Relaxed structures from a DFT study of one Au atom on free-standing monolayer 1H-WSe2 with a vacancy of one W and all its six Se neighbours

They can include metastable forms and reference structures, such as a clean host or a free molecule. Learned potentials proposed many of the starting structures, and made any amorphous part.

A slab (AuSe48W26, net moment 1 μB), relaxed in r2SCAN+rVV10:
75
Lattice="14.8463 8.5715 0 -14.8463 8.5715 0 0 0 17" pbc="T T F"
Se -1.624 4.654 6.834
Se 1.578 4.674 6.83
Se 8.244 4.778 6.846
Se -10.024 7.629 6.83
Se -6.633 7.622 6.847
Se -3.303 7.618 6.847
Se -0.023 7.624 6.845
Se 3.268 7.614 6.847
Se 6.605 7.618 6.846
Se -4.962 10.511 6.845
Se 4.93 10.5 6.847
Se 8.305 10.469 6.846
Se -1.643 10.557 6.846
Se 6.576 13.339 6.845
Se 3.203 13.436 6.833
Se 2.951 1.722 6.893
Se -3.041 1.785 6.859
Se -4.926 4.716 6.85
Se 4.884 4.703 6.856
Se 10.028 7.658 6.857
Se -8.347 10.477 6.856
Se 1.604 10.548 6.851
Se -3.215 13.456 6.857
Se 0.01 13.649 6.858
W -4.85 2.799 8.501
W -1.365 2.8 8.501
W 1.308 2.842 8.5
W 4.783 2.78 8.5
W -6.601 5.701 8.5
W -3.282 5.681 8.5
W -0.031 5.679 8.5
W 3.244 5.677 8.5
W 6.569 5.701 8.5
W 9.93 5.752 8.5
W -11.744 8.311 8.5
W 11.781 8.459 8.501
Au 14.611 8.464 8.504
W -8.323 8.57 8.5
W -4.967 8.585 8.5
W -1.66 8.614 8.5
W 1.62 8.604 8.5
W 4.935 8.577 8.5
W 8.292 8.571 8.501
W -6.64 11.438 8.5
W 6.614 11.426 8.5
W -3.294 11.495 8.5
W 3.263 11.488 8.5
W -0.017 11.574 8.5
W 4.887 14.304 8.5
W -1.646 14.576 8.501
W 1.728 14.59 8.5
Se 2.951 1.722 10.107
Se -3.041 1.785 10.143
Se 4.884 4.703 10.144
Se 10.028 7.658 10.144
Se -8.347 10.477 10.144
Se 1.604 10.548 10.15
Se -3.215 13.456 10.144
Se 0.01 13.649 10.142
Se -4.926 4.716 10.15
Se -1.624 4.655 10.167
Se 1.578 4.673 10.17
Se 8.244 4.778 10.155
Se -10.024 7.629 10.17
Se -6.634 7.622 10.154
Se -3.303 7.618 10.154
Se -0.023 7.624 10.156
Se 3.268 7.614 10.154
Se 6.605 7.618 10.155
Se -4.962 10.511 10.155
Se 4.929 10.5 10.154
Se 8.305 10.469 10.155
Se -1.643 10.557 10.155
Se 6.576 13.339 10.156
Se 3.204 13.436 10.167

A slab (AuSe48W26, net moment 3 μB), relaxed in r2SCAN+rVV10:
75
Lattice="14.8463 8.5715 0 -14.8463 8.5715 0 0 0 17" pbc="T T F"
Se -1.605 4.643 6.843
Se 1.603 4.643 6.843
Se -8.255 4.766 6.844
Se 8.254 4.766 6.845
Se -10.024 7.639 6.843
Se -6.617 7.611 6.846
Se -3.283 7.608 6.846
Se -0.001 7.612 6.844
Se 3.282 7.608 6.846
Se 6.615 7.61 6.846
Se 10.022 7.639 6.843
Se -4.948 10.496 6.846
Se 4.947 10.496 6.846
Se -3.22 13.432 6.843
Se 3.218 13.432 6.843
Se -2.993 1.728 6.864
Se 2.991 1.728 6.864
Se -4.901 4.698 6.852
Se 4.899 4.698 6.852
Se -8.329 10.466 6.852
Se 8.327 10.467 6.852
Se -1.619 10.551 6.852
Se 1.617 10.551 6.852
Se -0.001 13.688 6.864
W -4.811 2.777 8.5
W -1.355 2.769 8.5
W 1.352 2.769 8.5
W 4.809 2.777 8.5
W -9.94 5.739 8.5
W -6.581 5.69 8.5
W -3.263 5.671 8.5
W -0.001 5.666 8.5
W 3.262 5.671 8.5
W 6.579 5.69 8.5
W 9.939 5.739 8.5
W -11.772 8.359 8.5
W 11.771 8.359 8.5
W -8.304 8.562 8.5
W -4.949 8.572 8.5
W -1.638 8.6 8.5
W 1.637 8.6 8.5
W 4.948 8.572 8.5
W 8.303 8.562 8.5
Au 14.843 8.571 8.5
W -6.63 11.425 8.5
W 6.628 11.425 8.5
W -3.281 11.482 8.5
W 3.279 11.482 8.5
W -0.001 11.589 8.5
W -1.722 14.586 8.5
W 1.72 14.586 8.5
Se -2.993 1.728 10.136
Se 2.991 1.728 10.135
Se -4.901 4.698 10.148
Se 4.899 4.697 10.148
Se -8.329 10.466 10.148
Se 8.327 10.467 10.148
Se -1.619 10.551 10.148
Se 1.617 10.551 10.148
Se -0.001 13.688 10.136
Se -1.605 4.643 10.157
Se 1.603 4.643 10.157
Se -8.255 4.766 10.155
Se 8.254 4.766 10.155
Se -10.024 7.639 10.157
Se -6.617 7.61 10.154
Se -3.283 7.608 10.154
Se -0.001 7.612 10.155
Se 3.282 7.608 10.154
Se 6.615 7.61 10.154
Se 10.022 7.639 10.157
Se -4.948 10.496 10.155
Se 4.947 10.496 10.154
Se -3.22 13.432 10.157
Se 3.218 13.432 10.157

A slab (Se48W26), relaxed in r2SCAN+rVV10:
74
Lattice="14.8463 8.5715 0 -14.8463 8.5715 0 0 0 17" pbc="T T F"
Se -8.186 4.726 6.839
Se -1.596 4.739 6.798
Se 1.595 4.739 6.795
Se 8.198 4.734 6.843
Se -9.947 7.562 6.796
Se -6.603 7.599 6.844
Se -3.283 7.633 6.842
Se 3.279 7.633 6.843
Se 6.594 7.598 6.842
Se 9.944 7.584 6.798
Se -0.001 7.676 6.843
Se -4.971 10.486 6.843
Se 4.963 10.49 6.844
Se -3.307 13.392 6.795
Se 3.323 13.406 6.796
Se -2.939 1.697 6.922
Se -4.867 4.684 6.855
Se 4.862 4.675 6.858
Se -11.94 10.241 6.917
Se -8.367 10.444 6.854
Se 8.356 10.444 6.855
Se -1.618 10.594 6.858
Se 1.618 10.596 6.854
Se 0.007 13.791 6.916
W -4.791 2.765 8.501
W -1.345 2.978 8.5
W 1.347 2.982 8.5
W -9.858 5.691 8.5
W -6.539 5.679 8.5
W -3.244 5.699 8.5
W 0 5.73 8.5
W 3.24 5.697 8.5
W 6.539 5.681 8.5
W 9.883 5.706 8.5
W -11.603 8.193 8.5
W 11.594 8.246 8.5
W -8.296 8.536 8.5
W 8.288 8.531 8.5
W -4.951 8.571 8.5
W -1.651 8.639 8.5
W 1.646 8.643 8.5
W 4.948 8.573 8.5
W -10.072 11.323 8.5
W -6.662 11.396 8.5
W 6.658 11.395 8.5
W -3.314 11.488 8.5
W 3.305 11.489 8.5
W 0.004 11.632 8.501
W -1.909 14.485 8.5
W 1.948 14.524 8.5
Se -2.939 1.696 10.079
Se -4.867 4.684 10.146
Se 4.862 4.675 10.142
Se -11.94 10.241 10.083
Se -8.367 10.444 10.146
Se 8.356 10.444 10.146
Se -1.618 10.594 10.142
Se 1.618 10.596 10.146
Se 0.007 13.792 10.084
Se -8.186 4.726 10.162
Se -1.595 4.739 10.202
Se 1.595 4.739 10.205
Se 8.198 4.734 10.157
Se -9.947 7.562 10.204
Se -6.603 7.599 10.156
Se -3.283 7.633 10.158
Se 3.279 7.633 10.157
Se 6.594 7.597 10.158
Se 9.944 7.584 10.202
Se -0.001 7.676 10.157
Se -4.971 10.486 10.157
Se 4.963 10.49 10.157
Se -3.307 13.392 10.205
Se 3.323 13.406 10.204
